Relaxed structures from a DFT study of a 4-layer stack of GaSe in AbbA BccB CaaC AbbA stacking; sites lettered from the bottom, anions in capitals

They can include metastable forms, forms that only their symmetry keeps from distorting, and reference structures, such as a clean host or a free molecule. Many lattices were held, and may come from another functional.

A free-standing sheet (8 Ga and 8 Se atoms), relaxed in r2SCAN+rVV10:
16
Lattice="3.2484 -1.8754 0 3.2484 1.8754 0 0 0 43" pbc="T T F"
Se 0 0 7.029
Ga 2.166 0 8.192
Ga 2.166 0 10.624
Se 0 0 11.787
Se 2.166 0 15.093
Ga 4.331 0 16.255
Ga 4.331 0 18.688
Se 2.166 0 19.85
Se 4.331 0 23.15
Ga 0 0 24.312
Ga 0 0 26.745
Se 4.331 0 27.907
Se 0 0 31.213
Ga 2.166 0 32.375
Ga 2.166 0 34.808
Se 0 0 35.971

A free-standing sheet (8 Ga and 8 Se atoms), relaxed in rev-vdW-DF2:
16
Lattice="3.2759 -1.8914 0 3.2759 1.8914 0 0 0 43" pbc="T T F"
Se 0 0 7.046
Ga 2.184 0 8.229
Ga 2.184 0 10.68
Se 0 0 11.865
Se 2.184 0 15.077
Ga 4.368 0 16.26
Ga 4.368 0 18.711
Se 2.184 0 19.896
Se 4.368 0 23.105
Ga 0 0 24.288
Ga 0 0 26.74
Se 4.368 0 27.924
Se 0 0 31.136
Ga 2.184 0 32.32
Ga 2.184 0 34.771
Se 0 0 35.953

A free-standing sheet (8 Ga and 8 Se atoms), relaxed in optB86b-vdW:
16
Lattice="3.2677 -1.8866 0 3.2677 1.8866 0 0 0 43" pbc="T T F"
Se 0 0 7.045
Ga 2.178 0 8.23
Ga 2.178 0 10.677
Se 0 0 11.864
Se 2.178 0 15.077
Ga 4.357 0 16.262
Ga 4.357 0 18.709
Se 2.178 0 19.896
Se 4.357 0 23.105
Ga 0 0 24.291
Ga 0 0 26.737
Se 4.357 0 27.924
Se 0 0 31.137
Ga 2.178 0 32.323
Ga 2.178 0 34.769
Se 0 0 35.955

A free-standing sheet (8 Ga and 8 Se atoms), relaxed in LDA:
16
Lattice="3.2099 -1.8532 0 3.2099 1.8532 0 0 0 43" pbc="T T F"
Se 0 0 7.367
Ga 2.14 0 8.534
Ga 2.14 0 10.938
Se 0 0 12.109
Se 2.14 0 15.207
Ga 4.28 0 16.376
Ga 4.28 0 18.781
Se 2.14 0 19.952
Se 4.28 0 23.049
Ga 0 0 24.218
Ga 0 0 26.623
Se 4.28 0 27.794
Se 0 0 30.892
Ga 2.14 0 32.061
Ga 2.14 0 34.466
Se 0 0 35.633
